Relaxed crystal structures

Ba2Cu2HfSe5 (C2/m), relaxed in r2SCAN:
{"group": "C2/m", "cell": {"a": 14.121, "b": 4.111, "c": 9.583, "beta": 115.7}, "sites": [["Ba", "4i", 0.1757, 0, 0.7023], ["Cu", "4i", 0.4501, 0, 0.7144], ["Hf", "2a", 0, 0, 0], ["Se", "2d", 0, 0.5, 0.5], ["Se", "4i", 0.1443, 0, 0.2967], ["Se", "4i", 0.3879, 0, 0.0516]]}

Y5CuSe4 (C2/m), relaxed in r2SCAN:
{"group": "C2/m", "cell": {"a": 13.725, "b": 3.999, "c": 10.109, "beta": 120.2}, "sites": [["Y", "2a", 0, 0, 0], ["Y", "4i", 0.1907, 0, 0.7848], ["Y", "4i", 0.4065, 0, 0.595], ["Cu", "2c", 0, 0, 0.5], ["Se", "4i", 0.1956, 0, 0.2996], ["Se", "4i", 0.3941, 0, 0.089]]}
